Relaxed structures from a DFT study of Ir on Al's site in Al2O3 (R-3c)

They can include metastable forms and reference structures, such as a clean host or a free molecule. Learned potentials proposed many of the starting structures, and made any amorphous part.

A periodic cell (Al75IrO114, charge +1, net moment 1 μB), relaxed in HSE06:
190
Lattice="4.7596 10.9917 -4.3321 7.1393 -9.6178 -4.3321 -11.8989 -1.374 -4.3321" pbc="T T T"
Al 0.047 0 -11.045
Al 0.015 -2.76 -10.562
Al -2.377 1.393 -10.562
Al 2.39 1.384 -10.586
O -3.112 -2.861 -9.755
O -0.726 -1.264 -9.755
O -3.301 0.003 -9.755
O -3.112 -5.391 -9.746
O -0.924 -4.129 -9.739
O 1.657 -2.86 -9.745
O 4.034 -1.261 -9.747
O 1.466 0 -9.746
O 6.223 0.001 -9.744
O -0.721 1.265 -9.739
O 4.036 1.263 -9.745
O -3.111 2.865 -9.745
O 1.655 2.862 -9.745
O -0.921 4.122 -9.747
O -3.106 5.383 -9.75
Al -4.763 -5.499 -8.899
Al 0.002 -5.501 -8.902
Al -2.38 -1.374 -8.908
Al 2.385 -1.375 -8.899
Al 7.074 -1.404 -8.896
Al -4.761 2.753 -8.899
Al 0.004 2.753 -8.902
Al 4.758 2.754 -8.901
Al -2.381 6.867 -8.909
Ir 9.519 0 -8.489
Al -4.743 -8.24 -8.418
Al -2.376 -4.124 -8.412
Al 2.379 -4.123 -8.423
Al -4.763 -0.002 -8.412
Al 0.001 0.004 -8.412
Al 4.749 0.012 -8.418
Al -2.378 4.122 -8.422
Al 2.38 4.12 -8.424
Al -4.75 8.246 -8.425
O -3.826 -9.615 -7.576
O -1.647 -8.355 -7.578
O -6.404 -8.342 -7.579
O -4.027 -6.756 -7.58
O 0.73 -6.759 -7.581
O -6.215 -5.493 -7.581
O -1.456 -5.498 -7.578
O 3.303 -5.494 -7.584
O -4.029 -4.233 -7.582
O 0.73 -4.235 -7.582
O 5.488 -4.232 -7.582
O -6.412 -2.636 -7.582
O -1.651 -2.634 -7.585
O 3.105 -2.636 -7.581
O 7.861 -2.626 -7.589
O -3.836 -1.375 -7.585
O 0.922 -1.373 -7.582
O 5.667 -1.375 -7.579
O -6.413 -0.112 -7.578
O -1.653 -0.112 -7.585
O 3.105 -0.11 -7.58
O -4.031 1.485 -7.582
O 0.73 1.488 -7.578
O 5.481 1.495 -7.576
O -6.217 2.744 -7.58
O -1.456 2.749 -7.582
O 8.074 2.749 -7.589
O 3.3 2.751 -7.578
O -4.029 4.007 -7.581
O 0.73 4.012 -7.581
O 5.49 4.01 -7.579
O -6.403 5.595 -7.579
O -1.653 5.608 -7.584
O 3.116 5.607 -7.582
O -3.838 6.868 -7.582
O 0.927 6.87 -7.58
O -6.416 8.121 -7.589
O -1.651 8.13 -7.581
O -4.031 9.728 -7.579
O 10.465 -1.448 -7.55
O 7.792 -0.095 -7.55
O 10.301 1.544 -7.55
Al -7.136 -6.859 -6.737
Al -2.376 -6.869 -6.737
Al 2.379 -6.863 -6.743
Al 4.749 -2.751 -6.737
Al 9.496 -2.788 -6.713
Al -4.761 -2.748 -6.745
Al 0.002 -2.749 -6.745
Al -7.14 1.371 -6.737
Al -2.379 1.376 -6.745
Al 2.378 1.376 -6.737
Al 7.116 1.415 -6.713
Al -4.751 5.488 -6.737
Al -0.005 5.492 -6.743
Al 4.772 5.494 -6.739
Al -2.387 9.609 -6.739
Al 2.337 -9.608 -6.282
Al -4.758 -5.497 -6.256
Al 0.001 -5.497 -6.258
Al 4.761 -5.486 -6.265
Al -7.14 -1.374 -6.258
Al -2.38 -1.374 -6.266
Al 2.38 -1.372 -6.256
Al -9.516 2.734 -6.254
Al -4.761 2.747 -6.256
Al 0 2.749 -6.258
Al 4.746 2.752 -6.254
Al 2.393 6.828 -6.282
Al -2.389 6.866 -6.265
Al 7.148 6.864 -6.265
Al 7.122 -1.381 -6.23
O 4.03 -9.676 -5.458
O 1.605 8.328 -5.458
O 3.884 9.592 -5.458
O 1.65 -8.129 -5.415
O 6.409 -8.137 -5.412
O -0.922 -6.868 -5.413
O 3.834 -6.853 -5.419
O -3.108 -5.608 -5.415
O 1.651 -5.607 -5.415
O 6.41 -5.61 -5.415
O -5.487 -4.011 -5.416
O -0.726 -4.009 -5.42
O 4.031 -4.008 -5.417
O 6.213 -2.753 -5.413
O -8.06 -2.748 -5.415
O -3.301 -2.747 -5.417
O 1.458 -2.747 -5.416
O -10.244 -1.486 -5.415
O -5.488 -1.488 -5.42
O -0.73 -1.486 -5.417
O 4.03 -1.485 -5.415
O -7.866 0.111 -5.413
O -3.108 0.111 -5.417
O 1.652 0.113 -5.415
O 6.405 0.117 -5.407
O -10.443 1.369 -5.412
O -5.683 1.374 -5.415
O -0.924 1.376 -5.42
O 3.834 1.376 -5.413
O -7.868 2.632 -5.413
O -3.109 2.636 -5.416
O 1.649 2.636 -5.413
O 6.407 2.643 -5.414
O -5.488 4.233 -5.415
O -0.729 4.233 -5.415
O 4.028 4.238 -5.412
O -3.304 5.495 -5.417
O 1.456 5.493 -5.415
O 6.215 5.498 -5.415
O -0.741 6.747 -5.419
O 4.028 6.763 -5.412
O 6.427 8.351 -5.419
Al 4.766 -8.172 -4.564
Al -2.378 -4.125 -4.592
Al 2.383 -4.122 -4.577
Al -9.513 -0.001 -4.569
Al -4.763 0.001 -4.592
Al 0.003 0.003 -4.592
Al 4.754 0.001 -4.57
Al -2.382 4.125 -4.577
Al 2.376 4.117 -4.569
Al 4.819 8.202 -4.564
Al 2.373 -6.863 -4.093
Al -4.769 -2.759 -4.104
Al 0.015 -2.751 -4.104
Al 4.759 -2.746 -4.09
Al -7.141 1.375 -4.092
Al -2.385 1.388 -4.104
Al 2.381 1.375 -4.092
Al -0.002 5.487 -4.093
Al 4.755 5.48 -4.086
O -1.646 -2.867 -3.264
O 3.109 -2.861 -3.252
O -4.039 -1.263 -3.264
O -6.221 -0.006 -3.25
O -1.454 0.008 -3.264
O 0.726 1.269 -3.25
O 3.111 -5.384 -3.25
O 0.925 -4.121 -3.249
O 0.727 -1.258 -3.248
O 3.301 0 -3.249
O -4.033 1.259 -3.248
O -1.653 2.861 -3.249
O 3.107 2.856 -3.246
O 0.922 4.123 -3.247
O 3.105 5.373 -3.244
Al -2.379 -1.374 -2.542
Al 2.386 -1.376 -2.411
Al -0.004 2.759 -2.407
Al 0.03 0.032 -1.95

A periodic cell (Al75IrO114, charge +2, net moment 2 μB), relaxed in HSE06:
190
Lattice="4.7596 10.9917 -4.3321 7.1393 -9.6178 -4.3321 -11.8989 -1.374 -4.3321" pbc="T T T"
Al 0.006 0.003 -11.096
Al 0.016 -2.762 -10.606
Al -2.373 1.397 -10.61
Al 2.382 1.376 -10.59
O -3.118 -5.382 -9.751
O -3.114 -2.861 -9.751
O -0.716 -1.266 -9.757
O -3.311 0.017 -9.765
O -0.923 4.122 -9.754
O -3.11 5.385 -9.751
O -0.931 -4.113 -9.735
O 1.653 -2.866 -9.748
O 4.033 -1.266 -9.744
O 1.462 -0.007 -9.749
O 6.216 -0.002 -9.747
O -0.728 1.256 -9.742
O 4.029 1.259 -9.744
O -3.106 2.862 -9.748
O 1.651 2.858 -9.747
Al -2.378 -1.356 -9.089
Al -4.778 -5.502 -8.91
Al 0.005 -5.499 -8.908
Al 2.392 -1.388 -8.91
Al 7.136 -1.377 -8.91
Al 4.759 2.746 -8.904
Al -4.756 2.767 -8.912
Al 0.004 2.757 -8.913
Al -2.4 6.867 -8.902
Al -2.402 -4.175 -8.462
Al -4.798 0.04 -8.462
Al 0.058 0.013 -8.453
Al -4.758 -8.241 -8.422
Al 2.393 -4.131 -8.435
Al 4.756 0 -8.42
Al 9.519 0 -8.432
Al -2.378 4.142 -8.44
Al 2.382 4.107 -8.42
Al -4.761 8.245 -8.423
O -3.839 -9.614 -7.582
O -6.41 -8.353 -7.584
O -1.657 -8.354 -7.579
O -4.03 -6.751 -7.581
O 0.726 -6.761 -7.581
O -6.215 -5.487 -7.583
O -1.458 -5.491 -7.58
O 3.308 -5.505 -7.591
O -4.025 -4.223 -7.574
O 0.743 -4.25 -7.588
O 5.487 -4.231 -7.584
O -6.438 -2.642 -7.586
O -1.615 -2.634 -7.591
O 3.102 -2.639 -7.583
O 7.866 -2.633 -7.584
O -3.884 -1.419 -7.606
O 0.91 -1.377 -7.575
O 5.68 -1.372 -7.58
O 10.44 -1.372 -7.581
O -6.408 -0.115 -7.578
O -1.653 -0.059 -7.626
O 3.103 -0.115 -7.58
O 7.87 -0.111 -7.581
O -4.015 1.462 -7.567
O 0.73 1.489 -7.578
O 5.487 1.485 -7.582
O 10.246 1.485 -7.582
O -6.207 2.74 -7.58
O 3.305 2.745 -7.579
O -1.442 2.78 -7.595
O 8.064 2.751 -7.591
O -4.023 3.997 -7.58
O 0.735 4.012 -7.58
O 5.489 4.008 -7.58
O -6.411 5.604 -7.58
O -1.65 5.614 -7.586
O 3.113 5.602 -7.578
O -3.841 6.866 -7.584
O 0.925 6.87 -7.584
O -6.412 8.129 -7.586
O -1.67 8.133 -7.574
O -4.037 9.731 -7.579
Al 9.52 -2.753 -6.766
Al 7.135 1.38 -6.768
Al -2.363 1.488 -6.762
Al -7.141 -6.863 -6.749
Al -2.381 -6.872 -6.736
Al 2.379 -6.87 -6.74
Al -4.853 -2.808 -6.733
Al 0.099 -2.796 -6.726
Al 4.756 -2.75 -6.746
Al -7.143 1.374 -6.737
Al 2.387 1.377 -6.736
Al -4.756 5.49 -6.746
Al -0.002 5.494 -6.738
Al 4.764 5.488 -6.731
Al -2.397 9.616 -6.726
Al -4.753 -5.515 -6.255
Al 0.001 -5.514 -6.256
Al 4.758 -5.492 -6.255
Al -7.16 -1.367 -6.257
Ir -2.393 -1.372 -6.34
Al 2.395 -1.358 -6.256
Al 7.12 -1.377 -6.271
Al -9.518 2.746 -6.259
Al -4.777 2.745 -6.254
Al 0.023 2.761 -6.258
Al 4.758 2.752 -6.259
Al -2.382 6.866 -6.256
Al 7.138 6.873 -6.258
Al 2.375 -9.619 -6.231
Al 2.379 6.868 -6.238
O 4.031 -9.731 -5.424
O 1.651 -8.131 -5.418
O 6.409 -8.132 -5.419
O -0.924 -6.871 -5.413
O 3.836 -6.872 -5.426
O -3.104 -5.61 -5.411
O 1.65 -5.607 -5.418
O 6.408 -5.609 -5.413
O -5.49 -4.017 -5.408
O -0.721 -3.995 -5.426
O 4.028 -4.009 -5.419
O -3.297 -2.804 -5.419
O -8.064 -2.747 -5.415
O 1.462 -2.74 -5.41
O 6.214 -2.746 -5.415
O -10.248 -1.484 -5.415
O -5.484 -1.504 -5.419
O -0.69 -1.466 -5.391
O 4.032 -1.485 -5.419
O -7.868 0.115 -5.411
O -3.138 0.062 -5.403
O 1.655 0.12 -5.413
O 6.418 0.117 -5.407
O -10.442 1.377 -5.413
O -5.681 1.363 -5.41
O -0.948 1.368 -5.431
O 3.842 1.376 -5.414
O -7.867 2.638 -5.414
O -3.109 2.612 -5.411
O 1.655 2.637 -5.411
O 6.415 2.646 -5.417
O -5.487 4.229 -5.418
O -0.729 4.229 -5.417
O 4.034 4.235 -5.412
O -3.301 5.489 -5.42
O 1.456 5.496 -5.414
O 6.217 5.501 -5.413
O -0.728 6.756 -5.419
O 4.031 6.759 -5.415
O 1.649 8.358 -5.42
O 6.409 8.358 -5.421
O 3.833 9.618 -5.423
Al 4.759 -8.24 -4.582
Al 2.385 -4.131 -4.57
Al -9.523 0 -4.572
Al 4.753 -0.002 -4.577
Al -2.373 4.134 -4.572
Al 2.382 4.125 -4.572
Al 4.761 8.244 -4.581
Al -2.348 -4.17 -4.532
Al -4.841 -0.013 -4.517
Al 0.03 0.048 -4.544
Al 2.378 -6.868 -4.093
Al 0.015 -2.762 -4.053
Al 4.744 -2.754 -4.103
Al -7.16 1.383 -4.087
Al 2.393 1.384 -4.088
Al 0.001 5.496 -4.09
Al 4.762 5.493 -4.09
Al -4.801 -2.768 -4.047
Al -2.363 1.419 -4.038
O 3.109 -5.384 -3.253
O -1.651 -2.859 -3.26
O 3.101 -2.861 -3.253
O -4.037 -1.275 -3.266
O 0.724 -1.254 -3.251
O -1.468 0.005 -3.269
O -4.03 1.248 -3.261
O 0.728 1.271 -3.251
O 0.923 -4.13 -3.247
O -6.231 -0.001 -3.24
O 3.3 0.005 -3.247
O -1.638 2.875 -3.244
O 3.112 2.864 -3.246
O 0.927 4.126 -3.247
O 3.113 5.384 -3.247
Al -2.382 -1.376 -2.407
Al 2.38 -1.374 -2.406
Al 0.011 2.759 -2.396
Al 0.003 0.002 -1.91

A periodic cell (Al75IrO114, charge +3, net moment 3 μB), relaxed in HSE06:
190
Lattice="4.7596 10.9917 -4.3321 7.1393 -9.6178 -4.3321 -11.8989 -1.374 -4.3321" pbc="T T T"
Al 0.007 0.004 -11.105
Al 0.019 -2.768 -10.61
Al -2.373 1.401 -10.61
Al 2.381 1.377 -10.59
O -3.121 -2.871 -9.755
O -0.713 -1.267 -9.755
O -3.307 0.017 -9.755
O -0.92 4.126 -9.754
O -3.104 5.389 -9.754
O -3.121 -5.383 -9.749
O -0.932 -4.114 -9.734
O 1.651 -2.866 -9.746
O 4.033 -1.267 -9.742
O 1.462 -0.01 -9.749
O 6.217 -0.003 -9.75
O -0.732 1.251 -9.734
O 4.027 1.258 -9.742
O -3.104 2.863 -9.746
O 1.649 2.861 -9.746
Al -2.381 -1.374 -9.141
Al -4.783 -5.502 -8.914
Al 0.007 -5.504 -8.914
Al 2.396 -1.391 -8.914
Al 7.135 -1.377 -8.913
Al 4.76 2.744 -8.902
Al -4.754 2.771 -8.914
Al 0.003 2.759 -8.914
Al -2.401 6.869 -8.902
Al -2.401 -4.188 -8.468
Al 0.067 0.015 -8.468
Al -4.807 0.051 -8.468
Al -4.758 -8.237 -8.418
Al 2.399 -4.137 -8.443
Al 4.752 -0.001 -8.418
Al 9.518 0 -8.433
Al -2.378 4.147 -8.443
Al 2.384 4.099 -8.417
Al -4.761 8.244 -8.423
O -3.84 -9.612 -7.58
O -6.408 -8.353 -7.581
O -1.658 -8.354 -7.577
O 0.727 -6.767 -7.58
O -4.029 -6.742 -7.579
O -6.211 -5.478 -7.58
O -1.454 -5.49 -7.577
O 3.31 -5.507 -7.592
O 0.752 -4.267 -7.595
O -4.016 -4.204 -7.561
O 5.485 -4.227 -7.586
O -6.453 -2.64 -7.595
O -1.599 -2.64 -7.595
O 3.089 -2.639 -7.58
O 7.865 -2.632 -7.588
O -3.867 -1.418 -7.595
O 0.888 -1.375 -7.561
O 5.677 -1.372 -7.581
O 10.439 -1.371 -7.58
O -6.409 -0.118 -7.577
O -1.675 -0.064 -7.595
O 3.092 -0.118 -7.579
O 7.871 -0.112 -7.58
O -4.014 1.458 -7.561
O 0.722 1.486 -7.577
O 5.484 1.481 -7.58
O 10.245 1.483 -7.58
O -6.205 2.738 -7.579
O 3.303 2.742 -7.577
O 8.066 2.748 -7.589
O -1.441 2.786 -7.595
O -4.02 3.995 -7.58
O 0.736 4.014 -7.58
O 5.49 4.002 -7.578
O -6.411 5.603 -7.581
O -1.646 5.621 -7.592
O 3.118 5.599 -7.573
O -3.842 6.865 -7.586
O 0.937 6.881 -7.597
O -6.414 8.128 -7.588
O -1.679 8.136 -7.573
O -4.04 9.731 -7.578
Al -7.136 -6.861 -6.75
Al -4.891 -2.812 -6.752
Al 0.12 -2.829 -6.752
Al 9.517 -2.757 -6.773
Al 4.749 -2.749 -6.75
Al 7.131 1.379 -6.773
Al -2.37 1.519 -6.752
Al -4.755 5.488 -6.75
Al -2.379 -6.874 -6.736
Al 2.38 -6.87 -6.74
Al -7.144 1.375 -6.736
Al 2.382 1.377 -6.736
Al -0.001 5.497 -6.74
Al 4.769 5.476 -6.721
Al -2.403 9.62 -6.721
Ir -2.381 -1.374 -6.354
Al -4.747 -5.515 -6.253
Al 0.004 -5.528 -6.258
Al 4.757 -5.491 -6.255
Al -7.17 -1.362 -6.258
Al 2.389 -1.353 -6.253
Al 7.111 -1.381 -6.278
Al -9.518 2.745 -6.258
Al -4.783 2.746 -6.253
Al 4.755 2.748 -6.258
Al 0.025 2.768 -6.258
Al -2.383 6.866 -6.255
Al 7.143 6.87 -6.255
Al 2.372 -9.616 -6.226
Al 2.381 6.864 -6.226
O 4.032 -9.732 -5.427
O 1.651 -8.131 -5.417
O 6.407 -8.132 -5.418
O -0.925 -6.871 -5.409
O 3.835 -6.873 -5.427
O -3.098 -5.6 -5.41
O 1.649 -5.607 -5.418
O 6.404 -5.608 -5.41
O -5.466 -4.002 -5.405
O -0.715 -3.982 -5.427
O 4.023 -4.008 -5.422
O -8.061 -2.747 -5.418
O -3.233 -2.748 -5.425
O 1.438 -2.732 -5.405
O 6.211 -2.745 -5.414
O -10.248 -1.486 -5.417
O -5.472 -1.512 -5.427
O 4.025 -1.485 -5.422
O -0.764 -1.425 -5.425
O -7.869 0.115 -5.409
O -3.144 0.051 -5.425
O 1.638 0.118 -5.41
O 6.421 0.116 -5.402
O -10.444 1.378 -5.41
O -5.682 1.36 -5.41
O -0.954 1.373 -5.427
O 3.836 1.373 -5.414
O -7.867 2.637 -5.414
O -3.113 2.612 -5.405
O 1.653 2.635 -5.409
O 6.416 2.646 -5.417
O -5.487 4.229 -5.422
O -0.73 4.232 -5.418
O 4.035 4.233 -5.41
O -3.301 5.489 -5.422
O 1.456 5.496 -5.417
O 6.219 5.501 -5.41
O -0.726 6.758 -5.427
O 4.032 6.761 -5.418
O 1.652 8.358 -5.427
O 6.408 8.359 -5.427
O 3.833 9.618 -5.427
Al 4.758 -8.239 -4.581
Al 2.391 -4.139 -4.57
Al -9.524 0.001 -4.57
Al 4.747 -0.003 -4.582
Al -2.371 4.141 -4.57
Al 2.382 4.125 -4.57
Al 4.763 8.243 -4.581
Al -2.326 -4.193 -4.514
Al -4.849 -0.012 -4.514
Al 0.033 0.083 -4.514
Al 2.379 -6.87 -4.091
Al 4.736 -2.758 -4.111
Al -7.162 1.382 -4.085
Al 2.397 1.39 -4.085
Al 0 5.496 -4.091
Al 4.763 5.49 -4.086
Al -4.822 -2.765 -4.025
Al 0.045 -2.792 -4.025
Al -2.365 1.436 -4.025
O 3.114 -5.385 -3.254
O -1.637 -2.85 -3.279
O 3.093 -2.861 -3.26
O -4.031 -1.28 -3.279
O 0.71 -1.254 -3.265
O -1.474 0.009 -3.279
O -4.029 1.243 -3.265
O 0.932 -4.148 -3.241
O -6.23 -0.005 -3.241
O 3.294 0.005 -3.248
O 0.73 1.276 -3.241
O -1.635 2.882 -3.241
O 3.112 2.865 -3.245
O 0.927 4.128 -3.246
O 3.113 5.383 -3.248
Al -2.381 -1.374 -2.405
Al 2.378 -1.374 -2.408
Al 0.012 2.767 -2.389
Al 0.004 0.005 -1.894

A periodic cell (Al75IrO114, charge +2, net moment 2 μB), relaxed in HSE06:
190
Lattice="4.7596 10.9917 -4.3321 7.1393 -9.6178 -4.3321 -11.8989 -1.374 -4.3321" pbc="T T T"
Al 0.007 0 -11.101
Al 0.016 -2.766 -10.61
Al -2.374 1.392 -10.604
Al 2.383 1.373 -10.591
O -3.119 -2.87 -9.758
O -0.711 -1.264 -9.766
O -3.301 0.005 -9.752
O -0.923 4.12 -9.752
O -3.107 5.386 -9.752
O -3.118 -5.385 -9.749
O -0.929 -4.12 -9.743
O 1.651 -2.863 -9.748
O 4.034 -1.266 -9.746
O 1.463 -0.009 -9.749
O 6.217 -0.001 -9.748
O -0.729 1.253 -9.74
O 4.03 1.258 -9.745
O -3.106 2.861 -9.748
O 1.65 2.854 -9.746
Al -2.366 -1.385 -9.09
Al -4.778 -5.501 -8.91
Al 0.004 -5.505 -8.914
Al 2.394 -1.387 -8.912
Al 7.137 -1.376 -8.914
Al 4.76 2.744 -8.904
Al -4.756 2.766 -8.911
Al 0.001 2.754 -8.909
Al -2.391 6.869 -8.903
Al -2.399 -4.179 -8.454
Al -4.796 0.045 -8.462
Al 0.053 0.012 -8.462
Al -4.759 -8.241 -8.42
Al 2.396 -4.134 -8.441
Al 4.755 -0.001 -8.423
Al 9.518 0 -8.433
Al -2.378 4.138 -8.436
Al 2.381 4.105 -8.421
Al -4.758 8.244 -8.426
O -3.838 -9.617 -7.583
O -6.409 -8.356 -7.581
O -1.656 -8.357 -7.579
O -4.031 -6.752 -7.58
O 0.727 -6.764 -7.581
O -6.217 -5.489 -7.583
O -1.456 -5.499 -7.579
O 3.307 -5.5 -7.586
O 0.748 -4.263 -7.596
O -4.029 -4.222 -7.576
O 5.486 -4.228 -7.584
O -1.605 -2.661 -7.627
O -6.433 -2.641 -7.589
O 3.092 -2.637 -7.581
O 7.865 -2.633 -7.587
O -3.854 -1.407 -7.592
O 0.893 -1.376 -7.567
O 5.678 -1.372 -7.581
O 10.44 -1.373 -7.583
O -6.407 -0.115 -7.581
O 3.096 -0.117 -7.58
O 7.87 -0.113 -7.581
O -1.667 -0.049 -7.606
O -4.025 1.475 -7.575
O 0.724 1.484 -7.579
O 5.485 1.481 -7.58
O 10.246 1.483 -7.581
O -6.212 2.743 -7.582
O 3.303 2.743 -7.579
O 8.065 2.747 -7.585
O -1.449 2.774 -7.587
O -4.025 4.003 -7.583
O 0.733 4.009 -7.58
O 5.489 4.004 -7.58
O -6.409 5.605 -7.585
O -1.649 5.615 -7.586
O 3.116 5.603 -7.584
O -3.838 6.868 -7.586
O 0.931 6.87 -7.584
O -6.41 8.128 -7.591
O -1.66 8.135 -7.58
O -4.034 9.729 -7.581
Al 0.09 -2.82 -6.763
Al 9.518 -2.755 -6.765
Al 7.134 1.376 -6.767
Al -7.14 -6.866 -6.746
Al -2.382 -6.878 -6.737
Al 2.378 -6.868 -6.738
Al -4.851 -2.81 -6.727
Al 4.751 -2.749 -6.747
Al -7.142 1.375 -6.736
Al 2.381 1.377 -6.737
Al -2.386 1.485 -6.733
Al -4.754 5.493 -6.749
Al 0 5.495 -6.739
Al 4.763 5.48 -6.729
Al -2.39 9.617 -6.732
Al -4.754 -5.517 -6.256
Al -0.001 -5.523 -6.259
Al 4.756 -5.493 -6.256
Al -7.156 -1.366 -6.257
Ir -2.372 -1.365 -6.341
Al 2.385 -1.358 -6.255
Al 7.118 -1.381 -6.274
Al -9.519 2.745 -6.259
Al 4.756 2.748 -6.26
Al -4.78 2.752 -6.256
Al 0.015 2.762 -6.258
Al -2.378 6.869 -6.259
Al 7.143 6.868 -6.256
Al 2.377 -9.617 -6.239
Al 2.379 6.866 -6.243
O 4.033 -9.73 -5.421
O 1.651 -8.132 -5.414
O 6.408 -8.131 -5.416
O -0.925 -6.874 -5.412
O 3.834 -6.87 -5.42
O -3.104 -5.616 -5.414
O 1.646 -5.606 -5.417
O 6.405 -5.608 -5.413
O -5.485 -4.018 -5.411
O -0.721 -3.985 -5.431
O 4.023 -4.008 -5.421
O -3.304 -2.792 -5.392
O -8.061 -2.748 -5.419
O 1.436 -2.736 -5.411
O 6.21 -2.747 -5.416
O -10.247 -1.487 -5.418
O -5.479 -1.5 -5.427
O 4.026 -1.485 -5.419
O -0.758 -1.436 -5.404
O -7.869 0.114 -5.414
O -3.16 0.135 -5.42
O 1.64 0.116 -5.41
O 6.421 0.114 -5.404
O -10.444 1.377 -5.412
O -5.687 1.371 -5.412
O -0.941 1.379 -5.419
O 3.838 1.372 -5.415
O -7.87 2.636 -5.415
O -3.115 2.641 -5.408
O 1.653 2.634 -5.411
O 6.416 2.643 -5.42
O -5.489 4.233 -5.422
O -0.728 4.234 -5.416
O 4.033 4.232 -5.414
O -3.302 5.496 -5.42
O 1.458 5.495 -5.416
O 6.217 5.499 -5.414
O -0.727 6.758 -5.421
O 4.031 6.759 -5.42
O 1.652 8.358 -5.424
O 6.409 8.357 -5.427
O 3.835 9.618 -5.424
Al 4.757 -8.24 -4.578
Al 2.386 -4.134 -4.572
Al -9.521 0 -4.573
Al 4.754 -0.003 -4.577
Al -2.373 4.14 -4.571
Al 2.381 4.125 -4.572
Al 4.762 8.242 -4.583
Al -2.354 -4.173 -4.544
Al -4.818 -0.004 -4.533
Al 0.029 0.076 -4.517
Al 2.378 -6.871 -4.091
Al -4.78 -2.754 -4.053
Al 4.744 -2.755 -4.104
Al -7.154 1.379 -4.088
Al 2.397 1.387 -4.087
Al 0.001 5.497 -4.092
Al 4.761 5.493 -4.09
Al 0.029 -2.785 -4.039
Al -2.377 1.419 -4.047
O 3.11 -5.385 -3.253
O -1.643 -2.854 -3.269
O 3.097 -2.861 -3.259
O -4.031 -1.263 -3.261
O 0.715 -1.256 -3.262
O -1.467 0.011 -3.267
O -4.033 1.259 -3.253
O 3.111 5.383 -3.25
O 0.929 -4.141 -3.245
O -6.225 -0.002 -3.246
O 3.3 0.003 -3.25
O 0.734 1.274 -3.24
O -1.642 2.875 -3.243
O 3.112 2.864 -3.247
O 0.925 4.126 -3.247
Al -2.381 -1.372 -2.408
Al 2.38 -1.374 -2.409
Al 0.007 2.763 -2.394
Al 0.001 0.004 -1.9
